Relaxed surfaces of CdTe2 (Pnnm)

Miller indices refer to the conventional cell with roughly a = 5.9 Å, b = 7.1 Å, c = 4.4 Å. A slab's termination, or an adsorbate's site, needn't be the most stable one. Unless it was free, the lattice is the bulk crystal's, which may come from another functional.

A (211) slab (10 Cd and 20 Te atoms), relaxed in r2SCAN+rVV10 with the first 8 atoms held:
30
Lattice="8.5025 0 0 3.7598 9.6248 0 0 0 24.7813" pbc="T T F"
Te 7.52 8.572 10.612
Te 6.131 6.534 11.843
Te 5.64 2.406 12.37
Cd 8.011 4.251 12.391
Te 10.382 6.096 12.412
Cd 9.891 9.063 12.391
Te 1.389 1.968 12.939
Te 3.76 9.555 14.169
Te 4.351 0.069 6.896
Te 6.977 0.567 7.312
Te 5.517 5.813 7.32
Cd 7.862 7.119 8.004
Te 10.088 5.386 8.091
Cd 6.291 3.299 8.222
Te 8.772 3.501 9.594
Cd 3.95 6.095 9.758
Te 11.614 9.074 9.792
Te 4.174 2.974 10.132
Cd 1.789 1.02 10.248
Cd 5.731 7.482 14.533
Te 3.346 5.528 14.649
Cd 3.57 2.407 15.023
Te 8.168 9.053 14.989
Te 7.25 5.001 15.188
Cd 9.731 5.203 16.56
Te 5.934 3.116 16.69
Cd 8.16 1.383 16.777
Te 2.003 2.689 17.461
Te 9.045 7.934 17.469
Te 11.671 8.433 17.886

A (011) slab (8 Cd and 16 Te atoms), relaxed in r2SCAN+rVV10 with the first 10 atoms held:
24
Lattice="5.8721 0 0 0 8.5025 0 0 0 29.632" pbc="T T F"
Te 1.827 1.88 12.478
Te 1.109 6.131 12.478
Te 4.045 3.269 13.341
Te 4.763 7.52 13.341
Cd 0 1.388 14.816
Cd 2.936 5.64 14.816
Te 1.109 3.76 16.291
Te 1.827 8.011 16.291
Te 4.045 0.897 17.154
Te 4.763 5.149 17.154
Te 1.979 4.962 8.092
Te 0.755 0.55 8.561
Te 4.02 6.634 8.953
Cd 2.673 2.464 9.102
Cd 5.871 4.85 10.17
Te 5.108 2.096 10.376
Cd 2.707 8.054 11.052
Cd 5.643 7.476 18.58
Te 2.172 4.932 19.256
Cd 2.934 2.178 19.462
Cd 5.609 4.564 20.53
Te 1.084 0.394 20.679
Te 3.691 6.478 21.071
Te 4.915 2.066 21.54

A (011) slab (12 Cd and 24 Te atoms), relaxed in r2SCAN+rVV10 with the first 10 atoms held:
36
Lattice="5.8721 0 0 0 8.5025 0 0 0 37.258" pbc="T T F"
Te 1.109 3.76 16.291
Te 1.827 8.011 16.291
Te 4.045 0.897 17.154
Te 4.763 5.149 17.154
Cd 2.936 3.268 18.629
Cd 0 7.52 18.629
Te 1.109 1.388 20.104
Te 1.827 5.639 20.104
Te 4.763 2.777 20.967
Te 4.045 7.028 20.967
Te 1.821 4.919 8.064
Te 0.627 0.507 8.626
Te 3.787 6.644 8.98
Cd 2.515 2.459 9.164
Cd 5.672 4.858 10.095
Te 4.972 2.088 10.401
Cd 2.36 8.012 11.107
Te 1.707 2.034 12.472
Te 0.821 6.01 12.495
Te 4.555 7.564 13.282
Te 4.016 3.269 13.356
Cd 5.824 1.364 14.797
Cd 2.996 5.611 14.855
Cd 0.06 5.177 22.403
Cd 2.888 0.921 22.461
Te 1.08 7.519 23.902
Te 1.619 3.224 23.976
Te 4.643 0.252 24.786
Te 3.757 4.778 24.763
Cd 5.296 2.776 26.151
Te 2.036 0.197 26.857
Cd 2.736 5.929 27.162
Cd 5.451 8.329 28.094
Te 0.851 4.144 28.278
Te 3.564 1.779 28.632
Te 4.757 5.869 29.194

A (231) slab (28 Cd and 56 Te atoms), relaxed in r2SCAN+rVV10 with the first 32 atoms held:
84
Lattice="10.3331 0 0 -1.1308 21.4299 0 0 0 26.416" pbc="T T F"
Te 1.777 10.503 11.003
Te 1.211 21.218 11.003
Te 6.818 4.731 11.423
Te 6.252 15.446 11.423
Te 4.414 3.389 11.554
Te 3.849 14.104 11.554
Te 8.89 8.331 11.974
Te 8.325 19.046 11.974
Cd 4.923 0.532 12.348
Cd 10.09 0.532 12.348
Cd 4.358 11.247 12.348
Cd 9.524 11.247 12.348
Te 0.391 3.449 12.722
Te -0.175 14.164 12.722
Te 4.867 8.391 13.143
Te 4.301 19.106 13.143
Te 2.463 7.049 13.273
Te 1.898 17.764 13.273
Te 7.504 1.276 13.694
Te 6.939 11.991 13.694
Cd 2.972 4.193 14.068
Cd 8.139 4.193 14.068
Cd 2.407 14.908 14.068
Cd 7.573 14.908 14.068
Te 8.773 7.109 14.442
Te 8.207 17.824 14.442
Te 3.481 1.337 14.862
Te 2.915 12.052 14.862
Te 0.512 10.709 14.993
Te -0.053 21.424 14.993
Te 5.553 4.937 15.413
Te 4.988 15.652 15.413
Te 6.337 3.401 7.061
Te 3.215 13.172 7.431
Te -0.593 17.905 7.649
Te 7.096 17.07 7.863
Te 8.047 7.085 8.037
Cd 5.17 1.232 8.208
Te 1.32 11.544 8.44
Te 2.411 0.958 8.482
Cd -0.906 20.445 8.538
Te 3.913 7.259 8.749
Cd 4.661 4.662 8.894
Te 3.161 17.974 8.864
Cd 8.266 4.38 8.971
Cd 7.759 14.627 9.122
Cd 2.689 15.266 9.135
Te -0.273 8.469 9.317
Te 8.923 0.99 9.594
Te 8.19 11.886 9.575
Te 5.707 10.708 9.754
Te 5.435 21.007 9.901
Te 0.614 4.249 10.1
Cd 6.28 7.884 10.313
Te -0.028 15.468 10.29
Cd 1.827 6.836 10.501
Cd 5.522 18.048 10.497
Cd 0.853 18.278 10.6
Cd 5.346 18.592 15.816
Cd 5.503 8.604 15.915
Cd 0.677 18.822 15.919
Cd 1.05 7.556 16.103
Te 6.227 21.402 16.126
Te 6.716 11.191 16.316
Te 0.764 15.863 16.515
Te 1.623 4.732 16.662
Te 9.473 3.554 16.841
Te 8.74 14.45 16.822
Te 7.603 6.971 17.099
Cd 4.64 0.174 17.281
Cd 9.904 0.813 17.294
Cd 9.397 11.06 17.445
Cd 2.668 10.779 17.522
Te 3.039 18.896 17.552
Te 3.417 8.181 17.666
Te 4.919 14.482 17.934
Cd 7.105 16.426 17.878
Te 6.01 3.896 17.976
Cd 2.16 14.209 18.208
Te 9.616 8.355 18.379
Te -0.897 19.8 18.553
Te 6.792 18.965 18.767
Te 4.114 2.269 18.985
Te 0.993 12.039 19.355

A (131) slab (12 Cd and 24 Te atoms), relaxed in r2SCAN+rVV10 with the first 12 atoms held:
36
Lattice="7.3922 0 0 0.7904 12.9087 0 0 0 25.6539" pbc="T T F"
Cd 2.728 6.995 11.18
Te 6.336 10.955 11.876
Te 2.815 4.139 12.12
Te 7.305 6.894 12.235
Cd 1.759 11.971 12.178
Te 3.784 0.078 12.479
Cd 7.392 4.038 13.175
Te 3.608 7.998 13.871
Te 0.088 1.182 14.115
Te 4.577 3.937 14.23
Cd 6.424 9.014 14.173
Te 1.847 10.03 14.474
Te 3.723 3.89 7.846
Te 4.863 12.604 7.767
Te 0.871 9.78 7.992
Cd 7.554 12.447 8.191
Te 1.784 5.788 8.486
Cd 6.356 4.918 8.763
Cd 5.373 10.218 9.273
Cd 3.852 1.668 9.849
Te 0.931 1.067 9.868
Te 5.523 7.275 10.141
Te 2.539 9.778 10.18
Te 6.375 2.819 10.7
Cd 4.795 1.261 15.454
Te 0.859 5.486 15.715
Cd 3.951 5.978 16.134
Te 1.873 0.978 16.211
Te 5.756 11.308 16.212
Te 6.449 7.361 16.638
Cd 3.038 11.044 16.913
Cd 0.869 3.316 17.544
Te 5.523 2.352 18.141
Te 3.537 4.333 18.476
Te 7.027 11.802 18.667
Te 1.626 10 18.993
